Relaxed surfaces of BaCr4O6 (P4/mmm)

Miller indices refer to the conventional cell with roughly a = 4.0 Å, c = 8.0 Å. A slab's termination, or an adsorbate's site, needn't be the most stable one. Unless it was free, the lattice is the bulk crystal's, which may come from another functional.

A (110) slab (4 Ba, 16 Cr and 24 O atoms, net moment 0.2 μB), relaxed in r2SCAN with the first 16 atoms held:
44
Lattice="5.5813 0 0 0 7.988 0 0 0 26.9625" pbc="T T F"
Ba 0 0 12.086
O 2.791 0 12.086
Cr 2.791 1.883 12.086
O 0 3.994 12.086
Cr 2.791 6.105 12.086
O 4.186 2.041 13.481
O 1.395 2.09 13.481
Cr 1.395 4.014 13.481
Cr 4.186 3.974 13.481
O 1.395 5.948 13.481
O 4.186 5.898 13.481
O 0 0 14.877
Ba 2.791 0 14.877
Cr 0 1.883 14.877
O 2.791 3.994 14.877
Cr 0 6.105 14.877
O 4.313 1.8 7.802
Cr 3.517 3.387 7.81
Ba 2.832 0.043 9.241
O 0.07 7.894 9.21
Cr 5.505 1.854 9.319
O 5.544 3.978 9.303
O 2.79 4.058 9.296
Cr 0.015 6.024 9.519
O 1.452 1.945 10.546
O 4.169 2.034 10.63
O 1.475 5.883 10.593
O 4.105 5.992 10.583
Cr 1.45 3.892 10.679
Cr 4.135 3.999 10.73
Cr 1.329 3.942 16.223
O 1.379 1.978 16.333
Cr 4.221 3.945 16.294
O 4.239 1.998 16.401
O 1.336 5.927 16.374
O 4.288 5.944 16.376
Cr 2.817 6.018 17.448
Cr 2.716 1.842 17.648
Ba 0.046 0.049 17.718
O 2.749 3.966 17.657
O 5.573 4.056 17.663
O 2.86 7.892 17.754
O 1.532 1.842 19.149
Cr 0.78 3.453 19.148

A (110) slab (4 Ba, 16 Cr and 24 O atoms, net moment 0.1 μB), relaxed in r2SCAN with the first 22 atoms held:
44
Lattice="5.5813 0 0 0 7.988 0 0 0 25.5672" pbc="T T F"
O 0 0 10.691
Ba 2.791 0 10.691
Cr 0 1.883 10.691
O 2.791 3.994 10.691
Cr 0 6.105 10.691
O 1.395 2.041 12.086
O 4.186 2.09 12.086
Cr 1.395 3.974 12.086
Cr 4.186 4.014 12.086
O 1.395 5.898 12.086
O 4.186 5.948 12.086
Ba 0 0 13.481
O 2.791 0 13.481
Cr 2.791 1.883 13.481
O 0 3.994 13.481
Cr 2.791 6.105 13.481
O 4.186 2.041 14.877
O 1.395 2.09 14.877
Cr 1.395 4.014 14.877
Cr 4.186 3.974 14.877
O 1.395 5.948 14.877
O 4.186 5.898 14.877
O 2.773 7.909 7.632
Ba 0.013 0.047 7.903
O 5.572 3.954 7.992
Cr 2.759 1.873 8.055
Cr 2.812 6.092 8.163
O 4.263 1.939 9.205
O 1.33 2.027 9.192
Cr 4.177 3.91 9.193
Cr 1.392 4.004 9.204
O 4.274 5.921 9.164
O 1.306 6.009 9.159
Cr 5.517 6.122 16.099
O 2.786 4.1 16.163
Cr 0.08 1.871 16.284
O 0.014 7.957 16.282
Ba 2.852 7.922 16.503
O 1.522 1.826 17.564
O 4.418 2.626 17.715
Cr 2.535 3.289 17.749
O 4.589 5.707 17.708
Cr 5.374 4.167 17.841
O 1.278 4.297 18.682

A (210) slab (6 Ba, 24 Cr and 36 O atoms), relaxed in r2SCAN with the first 28 atoms held:
66
Lattice="7.988 0 0 0 8.8248 0 0 0 26.3897" pbc="T T F"
O 0 0.882 11.43
Cr 1.883 0.882 11.43
Cr 6.105 0.882 11.43
O 2.09 5.295 11.43
Cr 4.014 5.295 11.43
O 5.948 5.295 11.43
Ba 0 3.53 12.312
O 3.994 3.53 12.312
O 2.041 7.942 12.312
Cr 3.974 7.942 12.312
O 5.898 7.942 12.312
O 2.09 1.765 13.195
Cr 4.014 1.765 13.195
O 5.948 1.765 13.195
O 0 6.177 13.195
Cr 1.883 6.177 13.195
Cr 6.105 6.177 13.195
Ba 0 0 14.077
O 3.994 0 14.077
O 2.041 4.412 14.077
Cr 3.974 4.412 14.077
O 5.898 4.412 14.077
O 0 2.647 14.96
Cr 1.883 2.647 14.96
Cr 6.105 2.647 14.96
O 2.09 7.06 14.96
Cr 4.014 7.06 14.96
O 5.948 7.06 14.96
O 7.987 7.995 7.754
Cr 6.208 7.59 8.164
Cr 1.781 7.65 8.16
O 5.757 5.811 8.481
O 2.098 5.875 8.537
O 4.006 1.706 8.841
Ba 7.966 1.712 8.794
Cr 3.952 6.119 8.892
Cr 4.026 0.005 9.51
O 2.037 8.823 9.525
O 6.022 8.808 9.55
O 7.987 4.326 9.569
Cr 1.87 4.423 9.816
Cr 6.119 4.404 9.798
O 1.973 2.616 10.403
Cr 3.958 2.634 10.445
O 5.944 2.62 10.417
O 3.994 7.038 10.507
Ba 7.985 7.045 10.709
O 5.843 0.92 15.825
Cr 3.892 0.993 15.79
O 4.053 5.268 15.819
O 1.953 0.938 15.903
Cr 2.204 5.355 16.046
Ba 7.268 5.364 16.241
O 3.925 8.016 16.64
O 2.055 3.568 16.695
O 5.986 3.398 16.78
Cr 4.08 3.506 16.791
O 7.866 8.134 16.833
Cr 5.977 8.186 16.811
Cr 1.794 7.98 16.908
O 1.632 6.176 17.499
O 3.948 1.825 17.59
Ba 0.095 1.77 17.716
Cr 3.901 0.356 18.572
O 5.626 8.533 18.591
O 2.187 8.713 18.613

A (201) slab (6 Ba, 24 Cr and 36 O atoms, net moment 0.9 μB), relaxed in r2SCAN with the first 25 atoms held:
66
Lattice="3.9466 0 0 0 16.4563 0 0 0 28.2569" pbc="T T F"
Cr 1.973 0.408 12.183
O 0 0.561 12.221
O 1.973 8.838 12.233
Cr 0 2.438 12.684
O 0 10.686 12.689
Cr 1.973 10.706 12.694
O 0 4.306 13.146
Cr 1.973 4.507 13.196
O 1.973 12.582 13.158
O 1.973 6.335 13.647
Ba 0 14.563 13.647
O 1.973 0.136 14.148
Cr 1.973 8.163 14.099
O 0 8.316 14.136
O 0 1.985 14.605
Cr 1.973 2.004 14.61
Cr 0 10.193 14.6
O 1.973 3.881 15.073
O 0 12.061 15.062
Cr 1.973 12.262 15.111
Ba 0 5.862 15.563
O 1.973 14.09 15.563
Cr 1.973 15.918 16.014
O 1.973 7.891 16.064
O 0 16.071 16.052
O 1.973 16.132 8.004
O 0 1.704 8.202
Cr 1.973 1.373 8.412
Cr 0 3.413 8.989
O 0 5.273 9.021
Cr 1.973 5.497 9.404
Ba 0 15.664 9.611
O 1.973 7.286 9.799
O 0 9.318 10.099
O 1.973 1.129 10.285
Cr 1.973 9.02 10.316
O 1.973 11.171 10.699
O 0 2.96 10.789
Cr 1.973 2.994 10.786
Cr 0 11.08 10.801
O 0 13.045 10.964
O 1.973 4.892 11.186
Cr 1.973 13.185 11.369
O 1.973 15.013 11.604
Ba 0 6.808 11.731
Cr 0 1.486 16.535
O 0 9.75 16.562
Cr 1.973 9.748 16.574
O 0 3.343 16.983
Cr 1.973 3.481 17.026
O 1.973 11.715 17.01
O 1.973 5.294 17.479
Ba 0 13.762 17.545
Cr 1.973 7.113 17.916
O 1.973 15.641 17.909
O 0 7.269 17.983
O 0 1.032 18.377
Cr 1.973 1.035 18.453
Cr 0 9.14 18.544
Cr 1.973 11.157 18.814
O 1.973 2.893 18.879
O 0 11.104 19.068
Ba 0 4.73 19.372
O 1.973 6.65 19.819
Cr 1.973 8.341 20.435
O 0 8.695 20.451

A (211) slab (7 Ba, 28 Cr and 42 O atoms), relaxed in r2SCAN with the first 30 atoms held:
77
Lattice="8.8248 0 0 -3.5299 8.1807 0 0 0 27.8235" pbc="T T F"
Ba 7.06 1.142 11.758
Cr 5.295 5.213 11.762
Cr 0.882 3.171 12.213
O 5.295 3.325 12.179
O -0.882 7.331 12.198
O 0.882 1.333 12.619
Cr -0.882 5.443 12.615
O 3.53 5.423 12.619
O -0.882 3.564 13.03
Cr -2.647 7.675 13.025
O 1.765 7.473 13.07
Ba 3.53 1.523 13.481
Cr 1.765 5.594 13.485
Cr 6.177 3.552 13.936
O 1.765 3.706 13.902
O 4.412 7.711 13.921
O 6.177 1.714 14.343
O 0 5.804 14.343
Cr 4.412 5.824 14.338
Cr 2.647 8.056 14.749
O 4.412 3.945 14.753
O -1.765 7.853 14.794
Ba 0 1.904 15.204
Cr -1.765 5.974 15.209
O 7.06 4.087 15.626
O 0.882 8.092 15.645
Cr 2.647 3.933 15.66
O 2.647 2.094 16.066
Cr 0.882 6.205 16.062
O 5.295 6.185 16.066
Cr 2.017 3.35 8.241
Ba 5.134 0.224 8.375
O 5.882 6.525 8.509
O 3.395 2.281 8.667
O 7.838 0.613 9.044
Cr -0.976 2.473 9.015
Cr 6.278 4.812 9.113
O 1.739 4.889 9.09
O 6.073 2.852 9.179
O 0.047 6.843 9.623
Cr 4.439 6.941 9.615
Cr -0.021 4.978 9.894
Ba 1.768 0.442 9.989
O 4.388 4.891 10.036
Cr 4.334 2.815 10.418
O 0.094 2.982 10.355
O 2.627 7.031 10.388
O 4.449 0.974 10.828
O -1.771 5.052 10.834
Cr 2.582 5.127 10.883
O 2.603 3.198 11.208
O 5.279 7.125 11.302
Cr 0.895 7.3 11.339
Cr 2.652 0.257 16.451
O 0.911 4.304 16.509
O 7.008 0.06 16.555
Ba 5.33 2.394 16.816
Cr 3.57 6.331 16.925
Cr -0.874 4.285 17.41
O 3.529 4.438 17.426
O 0.922 0.368 17.488
Cr -2.625 6.609 17.809
O 1.77 6.551 17.792
O -0.825 2.433 17.854
Cr 7.944 0.587 18.059
O 3.59 0.411 18.294
O 6.256 4.71 18.251
Ba 1.728 2.924 18.785
Cr -0.061 6.648 18.837
Cr 4.566 4.612 19.012
O 0.058 4.898 18.997
Cr 2.652 6.783 19.331
O 6.502 0.455 19.43
O -1.634 6.943 19.429
Cr 4.728 1.014 19.548
O 4.438 2.792 19.559
O 3.17 5.334 20.103
